Relaxed structures from a DFT study of CHCHO adsorbed on Rh(211)

They can include metastable forms and reference structures, such as a clean host or a free molecule. Learned potentials proposed many of the starting structures, and made any amorphous part.

A slab (C2H2ORh72), relaxed in rev-vdW-DF2 with the first 36 atoms held:
77
Lattice="10.4379 0 0 -2.0876 10.227 0 0 0 25" pbc="T T F"
Rh 9.394 0.852 6
Rh 7.307 2.557 6
Rh 5.219 4.261 6
Rh 3.131 5.966 6
Rh 1.044 7.67 6
Rh -1.044 9.375 6
Rh 3.479 0 6.778
Rh 1.392 1.704 6.778
Rh -0.696 3.409 6.778
Rh 7.654 5.114 6.778
Rh 5.567 6.818 6.778
Rh 3.479 8.523 6.778
Rh 5.915 0.852 7.556
Rh 3.827 2.557 7.556
Rh 1.74 4.261 7.556
Rh -0.348 5.966 7.556
Rh 8.002 7.67 7.556
Rh 5.915 9.375 7.556
Rh 0 0 8.334
Rh 8.35 1.704 8.334
Rh 6.263 3.409 8.334
Rh 4.175 5.114 8.334
Rh 2.088 6.818 8.334
Rh 0 8.523 8.334
Rh 2.436 0.852 9.112
Rh 0.348 2.557 9.112
Rh 8.698 4.261 9.112
Rh 6.611 5.966 9.112
Rh 4.523 7.67 9.112
Rh 2.436 9.375 9.112
Rh 6.959 0 9.89
Rh 4.871 1.704 9.89
Rh 2.783 3.409 9.89
Rh 0.696 5.114 9.89
Rh -1.392 6.818 9.89
Rh 6.959 8.523 9.89
Rh 3.115 5.955 10.647
Rh -1.047 9.377 10.638
Rh 9.381 0.841 10.652
Rh 7.288 2.545 10.667
Rh 5.207 4.25 10.669
Rh 1.027 7.66 10.651
Rh 1.373 1.687 11.396
Rh 9.719 3.384 11.397
Rh 7.62 5.08 11.415
Rh 5.552 6.789 11.388
Rh 3.459 8.496 11.391
Rh 1.372 10.207 11.396
Rh 5.901 0.863 12.181
Rh 3.825 2.55 12.177
Rh 1.765 4.252 12.193
Rh -0.355 5.963 12.174
Rh 8.006 7.681 12.163
Rh 5.915 9.374 12.167
Rh 10.427 0.005 13.033
Rh 8.338 1.713 13.032
Rh 2.077 6.812 13.017
Rh -0.013 8.518 13.034
Rh 4.16 5.13 13.127
Rh 6.236 3.393 13.255
Rh 2.387 0.804 13.681
Rh 0.351 2.546 13.695
Rh 8.718 4.243 13.701
Rh 4.5 7.707 13.684
Rh 2.409 9.35 13.685
Rh 6.617 5.997 13.752
Rh 0.66 5.071 14.41
Rh 9.02 6.776 14.411
Rh 6.933 8.526 14.411
Rh 4.838 10.181 14.404
Rh 4.838 1.535 14.461
Rh 2.717 3.373 14.476
C 5.169 5.271 14.928
C 5.54 3.904 15.296
O 4.475 3.106 15.698
H 4.675 5.892 15.699
H 6.426 3.74 15.93

A slab (C2H2ORh72), relaxed in rev-vdW-DF2 with the first 36 atoms held:
77
Lattice="10.4379 0 0 -2.0876 10.227 0 0 0 25" pbc="T T F"
Rh 9.394 0.852 6
Rh 7.307 2.557 6
Rh 5.219 4.261 6
Rh 3.131 5.966 6
Rh 1.044 7.67 6
Rh -1.044 9.375 6
Rh 3.479 0 6.778
Rh 1.392 1.704 6.778
Rh -0.696 3.409 6.778
Rh 7.654 5.114 6.778
Rh 5.567 6.818 6.778
Rh 3.479 8.523 6.778
Rh 5.915 0.852 7.556
Rh 3.827 2.557 7.556
Rh 1.74 4.261 7.556
Rh -0.348 5.966 7.556
Rh 8.002 7.67 7.556
Rh 5.915 9.375 7.556
Rh 0 0 8.334
Rh 8.35 1.704 8.334
Rh 6.263 3.409 8.334
Rh 4.175 5.114 8.334
Rh 2.088 6.818 8.334
Rh 0 8.523 8.334
Rh 2.436 0.852 9.112
Rh 0.348 2.557 9.112
Rh 8.698 4.261 9.112
Rh 6.611 5.966 9.112
Rh 4.523 7.67 9.112
Rh 2.436 9.375 9.112
Rh 6.959 0 9.89
Rh 4.871 1.704 9.89
Rh 2.783 3.409 9.89
Rh 0.696 5.114 9.89
Rh -1.392 6.818 9.89
Rh 6.959 8.523 9.89
Rh 9.387 0.843 10.657
Rh 7.295 2.546 10.656
Rh 5.207 4.25 10.655
Rh 3.121 5.953 10.657
Rh 1.035 7.657 10.655
Rh -1.052 9.362 10.656
Rh 1.375 1.68 11.399
Rh 9.721 3.388 11.399
Rh 7.631 5.098 11.395
Rh 5.537 6.803 11.422
Rh 3.47 8.49 11.422
Rh 1.381 10.201 11.395
Rh 5.918 0.848 12.172
Rh 3.834 2.55 12.182
Rh 1.737 4.258 12.177
Rh -0.356 5.971 12.182
Rh 7.997 7.672 12.172
Rh 5.914 9.373 12.184
Rh 0.002 0.001 13.036
Rh 8.351 1.707 13.036
Rh 6.27 3.408 13.037
Rh 4.175 5.103 13.026
Rh 2.077 6.816 13.026
Rh -0.003 8.529 13.037
Rh 2.435 0.848 13.696
Rh 0.344 2.552 13.699
Rh 8.694 4.26 13.696
Rh 6.617 5.957 13.693
Rh 2.426 9.379 13.693
Rh 4.491 7.631 13.781
Rh 4.849 1.666 14.414
Rh 2.752 3.37 14.415
Rh 0.664 5.075 14.415
Rh 9.013 6.788 14.414
Rh 6.942 8.508 14.47
Rh 4.86 10.207 14.47
O 4.255 7.339 15.838
C 5.764 9.189 16.021
C 4.928 8.162 16.541
H 6.282 9.823 16.757
H 4.829 8.034 17.636

A slab (C2H2ORh72), relaxed in rev-vdW-DF2 with the first 36 atoms held:
77
Lattice="10.4379 0 0 -2.0876 10.227 0 0 0 25" pbc="T T F"
Rh 9.394 0.852 6
Rh 7.307 2.557 6
Rh 5.219 4.261 6
Rh 3.131 5.966 6
Rh 1.044 7.67 6
Rh -1.044 9.375 6
Rh 3.479 0 6.778
Rh 1.392 1.704 6.778
Rh -0.696 3.409 6.778
Rh 7.654 5.114 6.778
Rh 5.567 6.818 6.778
Rh 3.479 8.523 6.778
Rh 5.915 0.852 7.556
Rh 3.827 2.557 7.556
Rh 1.74 4.261 7.556
Rh -0.348 5.966 7.556
Rh 8.002 7.67 7.556
Rh 5.915 9.375 7.556
Rh 0 0 8.334
Rh 8.35 1.704 8.334
Rh 6.263 3.409 8.334
Rh 4.175 5.114 8.334
Rh 2.088 6.818 8.334
Rh 0 8.523 8.334
Rh 2.436 0.852 9.112
Rh 0.348 2.557 9.112
Rh 8.698 4.261 9.112
Rh 6.611 5.966 9.112
Rh 4.523 7.67 9.112
Rh 2.436 9.375 9.112
Rh 6.959 0 9.89
Rh 4.871 1.704 9.89
Rh 2.783 3.409 9.89
Rh 0.696 5.114 9.89
Rh -1.392 6.818 9.89
Rh 6.959 8.523 9.89
Rh 7.296 2.547 10.648
Rh 1.034 7.653 10.643
Rh 9.389 0.833 10.668
Rh 5.206 4.246 10.658
Rh 3.121 5.947 10.653
Rh -1.063 9.364 10.652
Rh 1.358 1.668 11.416
Rh 9.721 3.388 11.397
Rh 7.635 5.095 11.397
Rh 5.546 6.793 11.406
Rh 3.461 8.5 11.392
Rh 1.368 10.206 11.393
Rh 5.916 0.858 12.172
Rh 3.821 2.553 12.177
Rh 1.735 4.258 12.177
Rh -0.354 5.971 12.184
Rh 8.005 7.668 12.178
Rh 5.909 9.376 12.172
Rh 8.35 1.709 13.021
Rh 6.272 3.402 13.039
Rh 4.179 5.113 13.034
Rh 2.078 6.816 13.026
Rh 0.017 8.523 12.978
Rh 0.022 0.005 13.212
Rh 2.466 0.855 13.711
Rh 0.337 2.578 13.703
Rh 8.695 4.284 13.7
Rh 6.603 5.938 13.708
Rh 4.483 7.655 13.701
Rh 2.431 9.366 13.689
Rh 4.85 1.667 14.415
Rh 2.758 3.382 14.417
Rh 0.677 5.073 14.416
Rh 6.867 8.462 14.398
Rh 4.812 10.185 14.407
Rh -1.379 6.822 14.461
C 8.106 9.856 15.26
H 9.768 0.536 15.719
O -0.879 8.076 16.01
C -1.309 9.27 16.076
H -0.877 9.873 16.899

A slab (C2H2ORh72), relaxed in rev-vdW-DF2 with the first 36 atoms held:
77
Lattice="10.4379 0 0 -2.0876 10.227 0 0 0 25" pbc="T T F"
Rh 9.394 0.852 6
Rh 7.307 2.557 6
Rh 5.219 4.261 6
Rh 3.131 5.966 6
Rh 1.044 7.67 6
Rh -1.044 9.375 6
Rh 3.479 0 6.778
Rh 1.392 1.704 6.778
Rh -0.696 3.409 6.778
Rh 7.654 5.114 6.778
Rh 5.567 6.818 6.778
Rh 3.479 8.523 6.778
Rh 5.915 0.852 7.556
Rh 3.827 2.557 7.556
Rh 1.74 4.261 7.556
Rh -0.348 5.966 7.556
Rh 8.002 7.67 7.556
Rh 5.915 9.375 7.556
Rh 0 0 8.334
Rh 8.35 1.704 8.334
Rh 6.263 3.409 8.334
Rh 4.175 5.114 8.334
Rh 2.088 6.818 8.334
Rh 0 8.523 8.334
Rh 2.436 0.852 9.112
Rh 0.348 2.557 9.112
Rh 8.698 4.261 9.112
Rh 6.611 5.966 9.112
Rh 4.523 7.67 9.112
Rh 2.436 9.375 9.112
Rh 6.959 0 9.89
Rh 4.871 1.704 9.89
Rh 2.783 3.409 9.89
Rh 0.696 5.114 9.89
Rh -1.392 6.818 9.89
Rh 6.959 8.523 9.89
Rh 9.389 0.843 10.644
Rh 7.297 2.541 10.648
Rh 5.211 4.24 10.649
Rh 3.119 5.953 10.661
Rh 1.032 7.655 10.658
Rh -1.052 9.358 10.651
Rh 1.37 1.681 11.402
Rh 9.724 3.383 11.397
Rh 7.639 5.09 11.389
Rh 5.548 6.795 11.389
Rh 3.455 8.495 11.398
Rh 1.373 10.209 11.391
Rh 5.91 0.856 12.174
Rh 3.802 2.578 12.206
Rh 1.722 4.252 12.178
Rh -0.324 5.955 12.197
Rh 8.009 7.668 12.17
Rh 5.9 9.356 12.191
Rh 8.343 1.697 13.021
Rh 6.26 3.415 13.026
Rh 0.016 8.508 13.029
Rh -2.085 10.222 13.028
Rh 4.199 5.12 13.076
Rh 2.079 6.804 13.193
Rh 2.422 0.819 13.688
Rh 0.311 2.511 13.694
Rh 8.672 4.237 13.684
Rh 6.649 5.957 13.69
Rh 2.412 9.413 13.699
Rh 4.575 7.722 13.771
Rh 6.93 0.014 14.418
Rh 4.842 1.667 14.414
Rh 9.01 6.779 14.413
Rh 6.982 8.498 14.419
Rh 2.789 3.336 14.47
Rh 0.54 5.063 14.465
C 3.349 6.171 14.65
H 3.921 7.03 15.285
C 3.149 5.102 15.643
O 1.926 4.674 15.99
H 3.93 4.947 16.403

A slab (C2H2ORh72), relaxed in rev-vdW-DF2 with the first 36 atoms held:
77
Lattice="10.4379 0 0 -2.0876 10.227 0 0 0 25" pbc="T T F"
Rh 9.394 0.852 6
Rh 7.307 2.557 6
Rh 5.219 4.261 6
Rh 3.131 5.966 6
Rh 1.044 7.67 6
Rh -1.044 9.375 6
Rh 3.479 0 6.778
Rh 1.392 1.704 6.778
Rh -0.696 3.409 6.778
Rh 7.654 5.114 6.778
Rh 5.567 6.818 6.778
Rh 3.479 8.523 6.778
Rh 5.915 0.852 7.556
Rh 3.827 2.557 7.556
Rh 1.74 4.261 7.556
Rh -0.348 5.966 7.556
Rh 8.002 7.67 7.556
Rh 5.915 9.375 7.556
Rh 0 0 8.334
Rh 8.35 1.704 8.334
Rh 6.263 3.409 8.334
Rh 4.175 5.114 8.334
Rh 2.088 6.818 8.334
Rh 0 8.523 8.334
Rh 2.436 0.852 9.112
Rh 0.348 2.557 9.112
Rh 8.698 4.261 9.112
Rh 6.611 5.966 9.112
Rh 4.523 7.67 9.112
Rh 2.436 9.375 9.112
Rh 6.959 0 9.89
Rh 4.871 1.704 9.89
Rh 2.783 3.409 9.89
Rh 0.696 5.114 9.89
Rh -1.392 6.818 9.89
Rh 6.959 8.523 9.89
Rh 7.295 2.545 10.645
Rh 3.121 5.95 10.647
Rh 9.381 0.834 10.653
Rh 5.204 4.244 10.655
Rh 1.022 7.662 10.678
Rh -1.061 9.355 10.661
Rh 1.36 1.666 11.407
Rh 9.723 3.384 11.395
Rh 7.633 5.091 11.396
Rh 5.548 6.79 11.403
Rh 3.465 8.5 11.397
Rh 1.371 10.204 11.401
Rh 5.922 0.858 12.172
Rh 3.826 2.557 12.174
Rh 1.739 4.26 12.172
Rh -0.347 5.96 12.176
Rh 7.996 7.664 12.177
Rh 5.912 9.367 12.176
Rh 8.351 1.702 13.014
Rh 6.269 3.401 13.021
Rh 4.165 5.118 13.024
Rh 2.088 6.817 13.023
Rh 0.012 0.039 13.128
Rh 0.036 8.555 13.072
Rh 2.471 0.896 13.708
Rh 0.347 2.585 13.702
Rh 8.693 4.248 13.689
Rh 6.592 5.941 13.697
Rh 4.521 7.66 13.703
Rh 2.465 9.376 13.697
Rh 4.862 1.678 14.415
Rh 2.766 3.394 14.417
Rh 0.677 5.067 14.412
Rh 4.833 10.196 14.411
Rh 8.96 6.673 14.455
Rh 6.914 8.48 14.456
C 8.261 9.965 15.12
O -0.423 8.276 15.252
H 9.864 0.479 15.77
C -1.452 8.941 15.774
H -1.595 8.769 16.852
